Relaxed point defects in Mg4Sb2O9 (P-3c1)

Each is one defect in a periodic cell, named by the atoms that it adds and removes. Nearby atoms may have rearranged, and its site needn't be the most stable one. Unless it was free, the lattice is the bulk crystal's, which may come from another functional.

O in place of one Sb atom (Mg32O73Sb15, charge -1, atomic moments summing to 1.7 μB), loosely relaxed in r2SCAN:
120
Lattice="10.3376 0 0 5.1688 8.9527 0 0 0 13.963" pbc="T T T"
Mg 10.247 3.08 0.179
Mg 12.962 7.433 0.241
Mg 7.805 7.459 0.234
Mg 5.157 2.966 0.26
O 8.787 0.336 1.092
O 10.97 1.412 1.132
O 3.411 0.144 1.178
O 6.208 1.425 1.179
O 3.258 2.831 1.184
O 8.483 2.953 1.161
O 5.994 4.593 1.186
O 11.168 4.602 1.183
O 3.55 5.898 1.178
O 8.771 5.927 1.192
O 6.097 7.038 1.153
O 11.132 7.396 1.187
O 10.151 0.344 1.521
Sb 5.169 0.013 2.024
Sb 2.576 4.452 2.025
Sb 7.734 4.512 2.037
Mg 10.343 5.965 2.625
Mg 2.486 1.376 2.683
Mg 7.838 1.502 2.651
Mg 5.117 6.121 2.669
O 6.661 0 3.472
O 4.439 1.283 3.481
O 7.005 3.204 3.483
O 12.157 3.174 3.48
O 4.051 4.454 3.479
O 9.232 4.483 3.498
O 12.174 5.735 3.5
O 7.011 5.76 3.509
O 9.613 7.674 3.488
O 9.494 1.38 3.644
O 1.6 0.014 3.659
O 14.69 7.555 3.651
Mg 5.172 2.984 4.367
Mg 10.333 2.959 4.435
Mg 7.744 7.487 4.418
Mg 12.949 7.458 4.431
Sb 5.168 8.923 4.786
Sb 2.578 4.452 4.975
Sb 7.749 4.485 4.973
Sb 10.368 8.95 4.973
O 5.955 1.585 5.779
O 11.059 1.554 5.831
O 3.572 2.996 5.777
O 8.722 3.066 5.836
O 5.991 4.348 5.785
O 11.168 4.335 5.797
O 8.535 6.053 5.798
O 6.169 7.516 5.834
O 11.333 7.487 5.793
O 13.786 8.803 5.84
O 13.647 5.995 5.86
O 8.664 8.807 5.854
Mg 2.54 1.456 6.683
Mg 7.8 1.462 6.698
Mg 5.173 6.006 6.696
Mg 10.348 5.96 6.739
Mg 10.348 2.944 7.208
Mg 5.172 2.976 7.204
Mg 7.738 7.459 7.202
Mg 12.946 7.472 7.212
O 1.776 0.121 8.209
O 6.923 0.123 8.186
O 4.189 1.458 8.189
O 9.347 1.46 8.22
O 1.827 2.893 8.183
O 6.989 2.882 8.176
O 4.352 4.593 8.188
O 9.526 4.592 8.185
O 6.771 5.924 8.175
O 11.938 5.937 8.201
O 4.403 7.35 8.214
O 9.571 7.356 8.199
Sb 2.595 4.475 8.982
Sb 7.76 4.468 8.965
Sb 5.177 8.946 8.983
Sb 10.338 8.95 8.982
Mg 2.594 1.489 9.567
Mg 7.759 1.485 9.574
Mg 5.18 5.964 9.574
Mg 10.345 5.966 9.583
O 3.706 0.005 10.487
O 0.757 1.276 10.477
O 5.925 1.278 10.481
O 3.322 3.185 10.482
O 8.494 3.198 10.462
O 6.275 4.475 10.458
O 11.447 4.473 10.476
O 3.337 5.744 10.486
O 8.499 5.763 10.453
O 5.914 7.669 10.49
O 11.093 7.669 10.484
O 14.031 8.944 10.482
Mg 5.173 2.986 11.345
Mg 10.338 2.979 11.318
Mg 7.76 7.467 11.349
Mg 12.942 7.451 11.353
Sb 10.337 0.008 11.945
Sb 2.577 4.465 11.946
Sb 7.758 4.491 11.915
Sb 10.371 8.948 11.946
O 9.552 1.613 12.712
O 6.755 3.053 12.746
O 9.515 4.379 12.733
O 7.001 6.059 12.73
O 4.438 1.576 12.768
O 11.921 3.011 12.773
O 4.324 4.319 12.775
O 12.169 6.057 12.764
O 9.366 7.508 12.77
O 14.534 7.509 12.798
O 6.91 8.833 12.8
O 12.123 8.829 12.782
Mg 2.635 1.485 13.669
Mg 7.739 1.576 13.665
Mg 5.17 5.922 13.696
Mg 10.358 5.987 13.733

O in place of one Sb atom (Mg32O73Sb15, charge -3), loosely relaxed in r2SCAN:
120
Lattice="10.3376 0 0 5.1688 8.9527 0 0 0 13.963" pbc="T T T"
Mg 5.165 2.977 0.262
Mg 10.323 2.967 0.264
Mg 7.734 7.477 0.276
Mg 12.964 7.473 0.275
O 10.329 0.038 1.035
O 8.588 0.171 1.053
O 0.988 1.453 1.055
O 5.951 7.306 1.055
O 3.446 0.126 1.169
O 6.166 1.447 1.178
O 3.331 2.88 1.18
O 8.506 2.927 1.166
O 5.998 4.593 1.179
O 11.184 4.606 1.195
O 3.552 5.903 1.169
O 8.745 5.914 1.196
O 11.103 7.383 1.196
Sb 5.174 0.022 2.034
Sb 2.602 4.459 2.036
Sb 7.728 4.472 2.033
Mg 2.345 1.344 2.575
Mg 7.996 1.371 2.579
Mg 10.339 5.966 2.621
Mg 5.166 6.257 2.567
O 4.422 1.277 3.493
O 7.023 3.188 3.495
O 12.174 3.187 3.491
O 4.065 4.483 3.493
O 9.234 4.489 3.511
O 7.012 5.764 3.494
O 12.17 5.75 3.512
O 9.61 7.663 3.51
O 11.828 8.951 3.49
O 1.628 0.006 3.707
O 9.519 1.408 3.709
O 4.358 7.54 3.707
Mg 5.17 2.984 4.336
Mg 10.33 2.965 4.444
Mg 7.74 7.476 4.441
Mg 12.942 7.463 4.443
Sb 5.168 8.951 4.777
Sb 5.185 0.006 4.962
Sb 2.584 4.459 4.962
Sb 7.743 4.484 4.963
O 5.95 1.59 5.789
O 3.573 3.004 5.79
O 11.175 4.347 5.808
O 5.987 4.355 5.789
O 8.517 6.055 5.807
O 11.324 7.502 5.807
O 11.067 1.568 5.868
O 8.712 3.104 5.89
O 13.631 5.99 5.889
O 6.163 7.537 5.868
O 8.673 8.809 5.888
O 13.783 8.799 5.869
Mg 2.54 1.459 6.69
Mg 7.804 1.469 6.691
Mg 5.165 6.023 6.689
Mg 10.339 5.968 6.734
Mg 5.17 2.983 7.195
Mg 10.346 2.951 7.218
Mg 7.724 7.469 7.216
Mg 12.947 7.482 7.218
O 1.771 0.127 8.234
O 6.914 0.127 8.191
O 4.182 1.466 8.193
O 9.344 1.467 8.234
O 1.825 2.901 8.191
O 6.978 2.886 8.191
O 4.35 4.598 8.192
O 9.527 4.6 8.2
O 6.771 5.922 8.188
O 11.931 5.948 8.201
O 4.397 7.356 8.234
O 9.561 7.356 8.201
Sb 0.001 -0.001 9.017
Sb 2.591 4.485 8.988
Sb 7.76 4.467 8.983
Sb 10.329 8.951 8.988
Mg 2.581 1.497 9.587
Mg 7.752 1.484 9.587
Mg 5.178 5.969 9.586
Mg 10.339 5.968 9.59
O 8.857 0.006 10.489
O 0.749 1.279 10.487
O 5.904 1.282 10.471
O 3.33 3.199 10.471
O 8.497 3.193 10.47
O 6.277 4.468 10.467
O 11.444 4.48 10.468
O 3.327 5.758 10.473
O 8.498 5.755 10.464
O 5.905 7.664 10.489
O 11.077 7.669 10.469
O 8.859 8.951 10.474
Mg 5.17 2.984 11.355
Mg 10.348 2.977 11.351
Mg 7.746 7.455 11.356
Mg 12.925 7.47 11.356
Sb 7.764 4.469 11.944
Sb 12.925 4.486 11.949
Sb 10.331 8.949 11.95
Sb 5.169 8.952 12.006
O 9.55 1.621 12.712
O 6.763 3.016 12.748
O 11.941 3.033 12.743
O 7 6.043 12.736
O 14.501 7.461 12.719
O 6.965 8.827 12.716
O 12.081 8.825 12.745
O 4.4 1.587 12.753
O 4.344 4.346 12.755
O 9.519 4.355 12.753
O 12.149 6.064 12.757
O 9.353 7.487 12.757
Mg 2.576 1.492 13.721
Mg 7.752 1.495 13.72
Mg 5.184 5.967 13.729
Mg 10.342 5.97 13.75

O in place of one Sb atom (Mg32O73Sb15, charge -5), loosely relaxed in r2SCAN:
120
Lattice="10.3376 0 0 5.1688 8.9527 0 0 0 13.963" pbc="T T T"
Mg 5.107 3.001 0.201
Mg 10.269 2.988 0.238
Mg 12.927 7.433 0.327
Mg 7.773 7.459 0.327
O 10.411 0.579 0.573
O 1.139 1.569 0.931
O 6.154 7.037 1.125
O 3.518 0.117 1.164
O 8.033 0.096 1.18
O 5.989 1.59 1.18
O 3.322 2.879 1.169
O 8.497 2.932 1.184
O 5.949 4.447 1.198
O 11.189 4.584 1.189
O 8.783 5.847 1.19
O 3.547 5.872 1.181
O 11.03 7.296 1.2
Sb 5.281 0.023 1.997
Sb 2.597 4.441 2.035
Sb 7.675 4.48 2.012
Mg 2.428 1.303 2.544
Mg 8.027 1.366 2.584
Mg 10.312 5.946 2.615
Mg 5.172 6.299 2.551
O 6.65 0.01 3.536
O 4.418 1.265 3.504
O 1.847 3.17 3.491
O 7.036 3.166 3.516
O 4.061 4.474 3.509
O 9.235 4.477 3.531
O 7.007 5.734 3.519
O 12.162 5.738 3.522
O 9.617 7.651 3.52
O 1.636 0.015 3.7
O 9.555 1.41 3.699
O 4.363 7.533 3.737
Mg 5.179 2.966 4.319
Mg 10.343 2.967 4.448
Mg 7.739 7.463 4.419
Mg 12.936 7.472 4.439
Sb 0.011 0.001 4.777
Sb 5.164 -0.001 4.951
Sb 2.593 4.455 4.965
Sb 7.751 4.464 4.961
O 5.939 1.578 5.805
O 3.569 2.997 5.801
O 5.99 4.347 5.798
O 11.185 4.338 5.812
O 8.516 6.043 5.814
O 11.322 7.503 5.816
O 11.078 1.566 5.873
O 8.721 3.086 5.903
O 13.637 5.989 5.893
O 6.172 7.535 5.86
O 8.657 8.805 5.898
O 13.789 8.809 5.866
Mg 2.534 1.452 6.722
Mg 7.805 1.459 6.716
Mg 5.171 6.03 6.702
Mg 10.34 5.965 6.723
Mg 10.343 2.916 7.239
Mg 5.174 2.978 7.182
Mg 7.705 7.486 7.226
Mg 12.975 7.491 7.226
O 6.919 0.129 8.17
O 4.174 1.467 8.185
O 1.826 2.902 8.195
O 6.984 2.877 8.176
O 4.357 4.596 8.186
O 9.535 4.597 8.181
O 6.771 5.917 8.162
O 11.936 5.95 8.187
O 9.561 7.354 8.18
O 1.745 0.128 8.278
O 9.373 1.442 8.285
O 4.406 7.368 8.257
Sb 2.598 4.491 8.976
Sb 7.761 4.468 8.959
Sb 10.335 8.951 8.962
Sb 5.17 8.929 9.191
Mg 2.565 1.487 9.611
Mg 7.773 1.465 9.608
Mg 5.19 5.983 9.596
Mg 10.338 5.973 9.576
O 5.895 1.283 10.428
O 8.502 3.212 10.427
O 6.279 4.454 10.43
O 11.448 4.491 10.444
O 8.497 5.755 10.428
O 11.09 7.663 10.432
O 8.865 8.93 10.445
O 8.837 0.023 10.537
O 3.336 3.209 10.452
O 13.663 5.765 10.47
O 5.903 7.616 10.526
O 0.783 1.275 10.585
Mg 5.182 2.985 11.32
Mg 10.35 2.982 11.307
Mg 7.703 7.445 11.354
Mg 12.975 7.508 11.383
Sb 7.773 4.449 11.927
Sb 12.928 4.5 11.939
Sb 10.321 8.928 11.912
Sb 10.355 0.12 12.451
O 9.371 1.789 12.609
O 4.413 1.6 12.684
O 6.747 3.014 12.716
O 11.953 3.035 12.704
O 4.345 4.356 12.739
O 9.543 4.391 12.712
O 7.014 6.01 12.704
O 9.365 7.462 12.728
O 7.098 8.838 12.708
O 12.042 8.822 12.709
O 12.15 6.069 12.751
O 14.501 7.471 12.804
Mg 2.688 1.503 13.682
Mg 10.336 5.961 13.744
Mg 7.654 1.463 13.816
Mg 5.252 5.955 13.798

O in place of one Sb atom (Mg32O73Sb15, charge +2, atomic moments summing to 2.5 μB), loosely relaxed in r2SCAN:
120
Lattice="10.3376 0 0 5.1688 8.9527 0 0 0 13.963" pbc="T T T"
Mg 5.168 2.98 0.239
Mg 10.28 3.011 0.188
Mg 12.915 7.411 0.21
Mg 7.874 7.492 0.159
O 3.447 0.134 1.193
O 8.317 0.115 1.207
O 0.976 1.162 1.177
O 6.168 1.453 1.196
O 3.289 2.854 1.174
O 8.523 2.902 1.198
O 11.167 4.577 1.185
O 6.002 4.711 1.169
O 3.61 5.928 1.193
O 8.74 5.947 1.182
O 11.102 7.352 1.19
O 6.029 7.787 1.241
O 0.274 0.027 1.524
Sb 2.584 4.468 2
Sb 7.753 4.494 1.999
Sb 10.366 8.943 2.02
Mg 2.639 1.477 2.625
Mg 7.778 1.5 2.605
Mg 5.143 5.975 2.618
Mg 10.34 5.966 2.6
O 4.448 1.278 3.493
O 1.837 3.175 3.468
O 7.003 3.215 3.47
O 4.062 4.458 3.472
O 9.223 4.491 3.489
O 12.19 5.746 3.479
O 7.004 5.789 3.462
O 9.61 7.669 3.496
O 11.828 8.95 3.498
O 9.472 1.356 3.73
O 4.452 7.559 3.695
O 1.628 0.103 3.759
Mg 5.172 2.977 4.378
Mg 10.375 3.057 4.416
Mg 7.797 7.399 4.424
Mg 12.862 7.457 4.416
Sb 5.175 0.006 4.966
Sb 10.337 0.01 5.024
Sb 2.593 4.468 4.957
Sb 7.741 4.471 4.952
O 5.929 1.582 5.791
O 11.122 1.586 5.828
O 3.576 3.023 5.779
O 8.742 2.997 5.761
O 6 4.339 5.777
O 11.188 4.351 5.792
O 8.507 6.032 5.797
O 13.7 6.062 5.768
O 6.132 7.474 5.804
O 11.312 7.503 5.798
O 8.566 8.824 5.776
O 13.749 8.834 5.819
Mg 10.336 5.962 6.746
Mg 2.597 1.503 6.768
Mg 7.736 1.487 6.766
Mg 5.168 5.944 6.766
Mg 5.17 2.976 7.23
Mg 10.354 2.981 7.267
Mg 7.743 7.436 7.266
Mg 12.913 7.46 7.258
O 1.745 0.115 8.178
O 6.924 0.127 8.178
O 4.179 1.441 8.163
O 9.351 1.447 8.183
O 1.828 2.883 8.184
O 6.994 2.889 8.168
O 4.335 4.597 8.17
O 9.498 4.596 8.17
O 6.756 5.915 8.186
O 11.936 5.914 8.172
O 4.398 7.362 8.182
O 9.572 7.365 8.163
Sb 2.589 4.466 8.995
Sb 7.749 4.467 8.999
Sb 5.164 8.941 9.001
Sb 10.34 8.947 8.981
Mg 2.585 1.479 9.593
Mg 7.752 1.482 9.598
Mg 5.165 5.958 9.595
Mg 10.338 5.958 9.588
O 0.739 1.27 10.478
O 5.912 1.274 10.458
O 3.316 3.174 10.473
O 8.483 3.186 10.477
O 6.268 4.474 10.482
O 11.434 4.458 10.472
O 3.324 5.737 10.479
O 8.493 5.75 10.47
O 5.903 7.66 10.481
O 11.087 7.657 10.451
O 8.866 8.943 10.46
O 14.032 8.944 10.487
Mg 5.17 2.968 11.339
Mg 10.321 2.966 11.334
Mg 12.93 7.441 11.339
Mg 7.758 7.457 11.314
Sb 12.899 4.441 11.936
Sb 7.75 4.482 11.944
Sb 10.361 8.936 11.917
Sb 5.178 8.946 11.954
O 9.373 7.485 12.739
O 12.102 8.799 12.743
O 4.45 1.561 12.757
O 9.581 1.557 12.807
O 6.758 3.047 12.782
O 11.916 2.986 12.778
O 4.306 4.288 12.765
O 9.503 4.345 12.76
O 12.173 6.031 12.771
O 6.986 6.076 12.776
O 14.551 7.495 12.811
O 6.944 8.82 12.755
Mg 2.667 1.474 13.629
Mg 5.131 5.879 13.6
Mg 7.721 1.493 13.676
Mg 10.352 5.958 13.701

O in place of one Sb atom (Mg32O73Sb15, charge -2, atomic moments summing to 0.9 μB), loosely relaxed in r2SCAN:
120
Lattice="10.3376 0 0 5.1688 8.9527 0 0 0 13.963" pbc="T T T"
Mg 10.278 3.024 0.218
Mg 5.157 2.955 0.265
Mg 7.762 7.464 0.26
Mg 12.991 7.469 0.26
O 8.811 0.281 1.073
O 11.072 1.359 1.098
O 6.036 7.134 1.094
O 3.43 0.143 1.168
O 6.216 1.416 1.176
O 3.261 2.838 1.182
O 8.491 2.943 1.158
O 5.989 4.56 1.183
O 11.174 4.596 1.188
O 3.549 5.899 1.166
O 8.759 5.918 1.193
O 11.133 7.392 1.191
O 10.247 0.197 1.429
Sb 5.175 0.013 2.033
Sb 2.585 4.458 2.037
Sb 7.728 4.486 2.035
Mg 2.423 1.375 2.631
Mg 7.921 1.46 2.64
Mg 10.336 5.961 2.625
Mg 5.143 6.197 2.609
O 6.658 0 3.483
O 4.424 1.285 3.476
O 7.014 3.193 3.494
O 12.162 3.184 3.487
O 4.056 4.468 3.48
O 9.226 4.492 3.509
O 12.166 5.746 3.505
O 7.008 5.764 3.491
O 9.606 7.67 3.492
O 1.609 0.016 3.667
O 9.484 1.421 3.715
O 14.682 7.559 3.663
Mg 5.17 2.988 4.349
Mg 10.321 2.967 4.447
Mg 7.726 7.488 4.424
Mg 12.943 7.461 4.441
Sb 10.325 0.007 4.761
Sb 5.186 0.004 4.962
Sb 2.577 4.456 4.964
Sb 7.742 4.491 4.969
O 5.95 1.589 5.78
O 3.572 3.001 5.78
O 11.171 4.348 5.805
O 5.983 4.357 5.784
O 8.518 6.064 5.798
O 6.156 7.542 5.841
O 11.321 7.498 5.798
O 11.065 1.566 5.856
O 8.71 3.11 5.889
O 13.635 5.992 5.871
O 8.664 8.814 5.864
O 13.782 8.793 5.861
Mg 2.539 1.461 6.685
Mg 7.804 1.469 6.684
Mg 5.165 6.023 6.681
Mg 10.337 5.968 6.735
Mg 5.17 2.983 7.199
Mg 10.348 2.956 7.214
Mg 7.729 7.468 7.201
Mg 12.943 7.476 7.214
O 1.778 0.125 8.217
O 6.917 0.125 8.19
O 4.187 1.464 8.193
O 9.345 1.466 8.221
O 1.826 2.899 8.19
O 6.98 2.884 8.185
O 4.35 4.594 8.192
O 9.531 4.602 8.196
O 6.771 5.925 8.175
O 11.934 5.945 8.206
O 4.399 7.349 8.22
O 9.566 7.36 8.201
Sb 2.594 4.481 8.989
Sb 7.761 4.469 8.968
Sb 5.175 8.948 8.981
Sb 10.333 8.952 8.99
Mg 2.589 1.492 9.575
Mg 7.755 1.484 9.574
Mg 5.181 5.964 9.575
Mg 10.342 5.968 9.589
O 3.701 0.003 10.485
O 0.752 1.277 10.469
O 5.92 1.278 10.482
O 3.324 3.187 10.482
O 8.499 3.193 10.46
O 6.278 4.47 10.458
O 11.447 4.476 10.478
O 3.337 5.748 10.483
O 8.5 5.758 10.456
O 5.913 7.667 10.479
O 11.089 7.667 10.484
O 14.029 8.946 10.472
Mg 5.174 2.984 11.349
Mg 10.345 2.977 11.328
Mg 7.758 7.458 11.354
Mg 12.938 7.454 11.356
Sb 10.337 0.004 11.946
Sb 7.765 4.473 11.921
Sb 2.581 4.469 11.951
Sb 10.361 8.948 11.951
O 9.555 1.612 12.7
O 6.762 3.028 12.739
O 9.519 4.36 12.742
O 7.006 6.046 12.728
O 6.931 8.825 12.75
O 4.42 1.577 12.77
O 11.927 3.012 12.768
O 4.33 4.319 12.769
O 12.163 6.059 12.763
O 9.367 7.498 12.764
O 14.523 7.49 12.755
O 12.117 8.83 12.776
Mg 2.593 1.468 13.69
Mg 7.764 1.549 13.688
Mg 5.186 5.934 13.711
Mg 10.353 5.979 13.743

O in place of one Sb atom (Mg32O73Sb15, charge -4, atomic moments summing to 0.9 μB), loosely relaxed in r2SCAN:
120
Lattice="10.3376 0 0 5.1688 8.9527 0 0 0 13.963" pbc="T T T"
Mg 5.126 2.986 0.238
Mg 10.285 3.019 0.224
Mg 7.766 7.458 0.283
Mg 12.945 7.462 0.312
O 0.21 0.306 0.7
O 1.041 1.493 0.942
O 8.257 0.145 1.094
O 6.092 7.109 1.069
O 3.451 0.127 1.169
O 6.037 1.52 1.178
O 3.305 2.871 1.178
O 8.508 2.931 1.176
O 5.97 4.502 1.197
O 11.183 4.596 1.196
O 3.548 5.883 1.177
O 8.767 5.875 1.195
O 11.053 7.35 1.204
Sb 5.191 0.028 2.018
Sb 2.598 4.453 2.036
Sb 7.703 4.466 2.023
Mg 5.173 6.292 2.545
Mg 2.385 1.334 2.565
Mg 8.019 1.344 2.566
Mg 10.321 5.959 2.619
O 6.637 0.004 3.506
O 4.405 1.269 3.508
O 7.03 3.176 3.513
O 12.172 3.18 3.489
O 4.053 4.473 3.506
O 9.232 4.484 3.525
O 7.009 5.746 3.505
O 12.163 5.743 3.521
O 9.603 7.662 3.518
O 1.628 0.009 3.695
O 9.545 1.411 3.695
O 4.361 7.536 3.723
Mg 5.174 2.975 4.33
Mg 7.732 7.468 4.431
Mg 12.937 7.472 4.436
Mg 10.333 2.967 4.451
Sb 0.003 0.002 4.777
Sb 5.171 0.004 4.968
Sb 2.587 4.458 4.974
Sb 7.745 4.473 4.968
O 5.943 1.585 5.798
O 3.569 3 5.797
O 11.178 4.343 5.811
O 5.986 4.352 5.797
O 8.514 6.049 5.811
O 11.322 7.502 5.809
O 11.072 1.566 5.872
O 8.717 3.092 5.897
O 13.635 5.994 5.893
O 6.164 7.538 5.864
O 8.657 8.807 5.893
O 13.783 8.807 5.863
Mg 2.535 1.457 6.713
Mg 7.803 1.464 6.71
Mg 5.169 6.029 6.703
Mg 10.337 5.966 6.729
Mg 10.344 2.928 7.234
Mg 5.17 2.983 7.191
Mg 7.709 7.481 7.225
Mg 12.966 7.489 7.225
O 6.921 0.129 8.18
O 4.176 1.466 8.184
O 1.827 2.901 8.193
O 6.982 2.882 8.183
O 4.353 4.602 8.19
O 9.53 4.596 8.189
O 6.768 5.924 8.181
O 11.935 5.948 8.192
O 9.562 7.356 8.184
O 1.753 0.123 8.273
O 9.358 1.452 8.274
O 4.401 7.373 8.267
Sb 2.594 4.488 8.983
Sb 7.761 4.468 8.971
Sb 10.333 8.951 8.968
Sb 5.17 8.949 9.139
Mg 2.575 1.493 9.604
Mg 7.762 1.474 9.605
Mg 5.184 5.982 9.604
Mg 10.341 5.97 9.58
O 5.896 1.284 10.442
O 6.278 4.459 10.446
O 8.5 5.754 10.44
O 11.087 7.666 10.441
O 3.334 3.207 10.463
O 8.503 3.2 10.452
O 11.448 4.486 10.457
O 13.663 5.765 10.474
O 5.889 7.651 10.549
O 8.866 8.936 10.451
O 8.857 0.033 10.555
O 0.775 1.281 10.552
Mg 5.177 2.983 11.339
Mg 10.354 2.975 11.329
Mg 7.731 7.447 11.344
Mg 12.949 7.494 11.375
Sb 7.771 4.455 11.93
Sb 12.928 4.5 11.945
Sb 10.324 8.937 11.924
Sb 10.357 0.037 12.252
O 4.408 1.595 12.71
O 9.489 1.713 12.7
O 6.759 3.014 12.731
O 11.95 3.045 12.73
O 9.535 4.381 12.728
O 7.011 6.023 12.708
O 9.363 7.472 12.74
O 7.074 8.844 12.686
O 12.053 8.824 12.714
O 4.344 4.344 12.75
O 12.147 6.068 12.759
O 14.496 7.44 12.768
Mg 2.647 1.508 13.68
Mg 10.342 5.976 13.747
Mg 7.687 1.472 13.771
Mg 5.22 5.943 13.757

Mg in place of one O atom (Mg33O71Sb16, charge +2), loosely relaxed in r2SCAN:
120
Lattice="10.3376 0 0 5.1688 8.9527 0 0 0 13.963" pbc="T T T"
Mg 7.612 1.488 0.17
Mg 12.979 7.42 0.249
Mg 5.111 2.986 0.297
Mg 7.778 7.451 0.273
Mg 10.418 3.087 0.365
O 0.946 1.432 1.133
O 3.427 0.13 1.206
O 8.589 0.119 1.214
O 3.313 2.891 1.198
O 8.568 2.879 1.237
O 6.046 4.578 1.171
O 11.215 4.664 1.216
O 3.611 5.905 1.201
O 8.776 5.902 1.176
O 5.939 7.371 1.186
O 11.126 7.419 1.175
O 6.091 1.513 1.325
Sb 7.778 4.481 2.037
Sb 5.183 8.938 2.037
Sb 2.615 4.486 2.055
Sb 10.321 8.94 2.067
Mg 2.592 1.497 2.628
Mg 5.192 5.966 2.618
Mg 10.364 5.973 2.635
Mg 7.764 1.491 2.803
O 1.5 0 3.484
O 4.413 1.259 3.528
O 9.63 1.283 3.502
O 1.857 3.201 3.496
O 7.023 3.214 3.511
O 4.088 4.475 3.502
O 9.249 4.488 3.492
O 7.034 5.772 3.484
O 12.207 5.763 3.507
O 4.453 7.67 3.492
O 9.603 7.652 3.508
O 11.818 8.936 3.52
Mg 5.169 2.983 4.375
Mg 10.361 2.999 4.377
Mg 12.942 7.45 4.382
Mg 7.766 7.464 4.391
Sb 0.035 0.001 4.981
Sb 2.6 4.48 4.992
Sb 7.76 4.5 4.978
Sb 10.341 8.943 4.999
O 13.77 8.809 5.749
O 5.94 1.6 5.759
O 11.135 1.59 5.773
O 3.587 3.026 5.799
O 8.769 3.041 5.756
O 6.011 4.369 5.792
O 11.183 4.353 5.796
O 8.525 6.062 5.816
O 13.705 6.059 5.805
O 6.177 7.5 5.798
O 11.335 7.489 5.792
O 8.598 8.817 5.823
Mg 7.782 1.495 6.543
Mg 2.592 1.495 6.746
Mg 10.355 5.971 6.739
Mg 5.181 5.984 6.758
Mg 5.169 3 7.199
Mg 10.37 2.985 7.202
Mg 7.752 7.48 7.24
Mg 12.949 7.458 7.213
O 6.86 0.131 8.052
O 9.387 1.425 8.054
O 7.01 2.953 8.095
O 1.758 0.128 8.212
O 4.204 1.469 8.202
O 1.846 2.917 8.172
O 4.381 4.614 8.197
O 9.525 4.579 8.221
O 11.956 5.947 8.187
O 6.778 5.967 8.234
O 9.571 7.35 8.209
O 4.413 7.397 8.224
Sb 2.621 4.492 8.985
Sb 7.758 4.495 8.985
Sb 10.338 8.943 8.974
Sb 10.336 0.036 9.052
Mg 7.763 1.483 9.147
Mg 2.58 1.5 9.573
Mg 5.188 6.005 9.617
Mg 10.373 5.983 9.582
O 8.685 0.122 10.387
O 11.072 1.347 10.421
O 3.724 0.012 10.482
O 6.01 1.313 10.472
O 8.492 3.043 10.519
O 3.313 3.185 10.483
O 6.321 4.446 10.505
O 11.484 4.538 10.469
O 3.376 5.73 10.488
O 8.535 5.703 10.502
O 11.114 7.701 10.488
O 5.824 7.75 10.567
Mg 10.448 3.059 11.207
Mg 5.125 2.982 11.326
Mg 13.012 7.418 11.308
Mg 7.713 7.465 11.351
Mg 7.726 1.432 11.547
Sb 2.607 4.472 11.96
Sb 7.796 4.473 11.966
Sb 10.31 8.909 11.957
Sb 10.368 0.078 12.163
O 6.982 0.013 12.745
O 6.928 2.867 12.739
O 4.45 1.566 12.772
O 11.913 3.003 12.759
O 9.545 4.212 12.764
O 4.37 4.297 12.777
O 7.016 6.02 12.784
O 12.173 6.062 12.768
O 9.386 7.441 12.765
O 14.517 7.429 12.763
O 7.036 8.779 12.788
Mg 2.606 1.474 13.735
Mg 5.185 5.953 13.729
Mg 10.379 5.964 13.75
